Relaxed structures: Sb(0001) on Mo2N(001) (anti-anatase structure)

The metal film is strained to fit the substrate, and the learned potential PET-MAD placed it. DFT then relaxed the substrate's upper half and the film's two nearest planes, with the rest of the film rigid.

The strained film alone (36 Sb atoms), relaxed in r2SCAN+rVV10:
36
Lattice="4.2477 0 0 0 21.2387 0 0 0 33.2194" pbc="T T F"
Sb 0.39 0.266 18.193
Sb 2.517 3.804 18.203
Sb 0.39 7.336 18.203
Sb 2.518 10.875 18.185
Sb 0.389 14.418 18.192
Sb 2.517 17.959 18.199
Sb 0.392 2.643 19.778
Sb 2.515 6.186 19.786
Sb 0.386 9.729 19.758
Sb 2.512 13.256 19.759
Sb 0.392 16.802 19.774
Sb 2.514 20.346 19.769
Sb 2.515 1.546 22.266
Sb 0.391 5.086 22.266
Sb 2.515 8.626 22.266
Sb 0.391 12.165 22.266
Sb 2.515 15.705 22.266
Sb 0.391 19.245 22.266
Sb 0.391 0.366 23.777
Sb 2.515 3.906 23.777
Sb 0.391 7.446 23.777
Sb 2.515 10.986 23.777
Sb 0.391 14.525 23.777
Sb 2.515 18.065 23.777
Sb 0.391 2.726 26.048
Sb 2.515 6.266 26.048
Sb 0.391 9.806 26.048
Sb 2.515 13.345 26.048
Sb 0.391 16.885 26.048
Sb 2.515 20.425 26.048
Sb 2.515 1.546 27.558
Sb 0.391 5.086 27.558
Sb 2.515 8.626 27.558
Sb 0.391 12.165 27.558
Sb 2.515 15.705 27.558
Sb 0.391 19.245 27.558

The substrate's slab alone (60 Mo and 30 N atoms), relaxed in r2SCAN+rVV10:
90
Lattice="4.2477 0 0 0 21.2387 0 0 0 33.2194" pbc="T T F"
N 4.247 2.123 5.5
N 4.247 6.371 5.5
N 4.247 10.618 5.5
N 4.247 14.866 5.5
N 4.247 19.114 5.5
Mo 0.012 0.001 5.77
Mo 0.012 4.249 5.77
Mo 0.012 8.496 5.77
Mo 0.012 12.744 5.77
Mo 0.012 16.992 5.77
Mo 2.123 2.125 5.861
Mo 2.123 6.373 5.861
Mo 2.123 10.621 5.861
Mo 2.123 14.868 5.861
Mo 2.123 19.116 5.861
Mo 2.127 -0.002 7.546
Mo 2.127 4.246 7.546
Mo 2.127 8.494 7.546
Mo 2.127 12.741 7.546
Mo 2.127 16.989 7.546
Mo 4.241 2.123 7.66
Mo 4.241 6.371 7.66
Mo 4.241 10.619 7.66
Mo 4.241 14.867 7.66
Mo 4.241 19.114 7.66
N 4.247 -0.001 7.765
N 4.247 4.247 7.765
N 4.247 8.495 7.765
N 4.247 12.742 7.765
N 4.247 16.99 7.765
Mo 2.124 2.124 9.612
Mo 2.124 6.372 9.612
Mo 2.124 10.619 9.612
Mo 2.124 14.867 9.612
Mo 2.124 19.115 9.612
N 2.124 0 9.722
N 2.124 4.248 9.722
N 2.124 8.495 9.722
N 2.124 12.743 9.722
N 2.124 16.991 9.722
Mo 0 0 9.832
Mo 0 4.248 9.832
Mo 0 8.495 9.832
Mo 0 12.743 9.832
Mo 0 16.991 9.832
Mo 0 2.124 11.483
Mo 0 6.372 11.483
Mo 0.001 10.62 11.483
Mo 0 14.868 11.483
Mo 0 19.115 11.483
N 2.122 2.124 11.713
N 2.122 6.372 11.713
N 2.123 10.619 11.713
N 2.122 14.867 11.713
N 2.122 19.115 11.713
Mo 2.131 0 11.795
Mo 2.133 4.248 11.795
Mo 2.135 8.496 11.795
Mo 2.135 12.743 11.795
Mo 2.132 16.991 11.795
N 0.011 2.124 13.583
N 0.008 6.372 13.583
N 0.007 10.619 13.583
N 0.01 14.867 13.583
N 0.012 19.115 13.583
Mo 0.007 0 13.716
Mo 0.003 4.248 13.716
Mo 4.247 8.496 13.716
Mo 0 12.743 13.716
Mo 0.005 16.991 13.716
Mo 2.129 2.125 13.85
Mo 2.13 6.373 13.851
Mo 2.131 10.621 13.851
Mo 2.13 14.868 13.85
Mo 2.13 19.116 13.85
Mo 2.135 0 15.509
Mo 2.131 4.248 15.509
Mo 2.127 8.496 15.509
Mo 2.128 12.745 15.509
Mo 2.133 16.992 15.509
Mo 4.236 2.125 15.598
Mo 0.005 6.372 15.598
Mo 0.012 10.62 15.598
Mo 0 14.868 15.598
Mo 4.233 19.116 15.598
N 0.018 0.001 15.875
N 0.01 4.249 15.875
N 0.001 8.496 15.875
N 0.003 12.744 15.875
N 0.014 16.992 15.875

The strained film alone (36 Sb atoms), relaxed in r2SCAN+rVV10:
36
Lattice="4.2477 0 0 0 21.2387 0 0 0 33.2194" pbc="T T F"
Sb 0.454 0.047 17.761
Sb 2.578 3.586 17.761
Sb 0.454 7.126 17.761
Sb 2.578 10.666 17.761
Sb 0.454 14.206 17.761
Sb 2.578 17.746 17.761
Sb 0.454 2.436 19.348
Sb 2.578 5.976 19.348
Sb 0.454 9.516 19.348
Sb 2.578 13.056 19.348
Sb 0.454 16.596 19.348
Sb 2.578 20.135 19.348
Sb 2.577 1.334 21.954
Sb 0.453 4.874 21.954
Sb 2.577 8.414 21.954
Sb 0.453 11.954 21.954
Sb 2.577 15.494 21.954
Sb 0.453 19.033 21.954
Sb 0.453 0.154 23.465
Sb 2.577 3.694 23.465
Sb 0.453 7.234 23.465
Sb 2.577 10.774 23.465
Sb 0.453 14.314 23.465
Sb 2.577 17.853 23.465
Sb 0.453 2.514 25.736
Sb 2.577 6.054 25.736
Sb 0.453 9.594 25.736
Sb 2.577 13.134 25.736
Sb 0.453 16.674 25.736
Sb 2.577 20.213 25.736
Sb 2.577 1.334 27.246
Sb 0.453 4.874 27.246
Sb 2.577 8.414 27.246
Sb 0.453 11.954 27.246
Sb 2.577 15.494 27.246
Sb 0.453 19.033 27.246
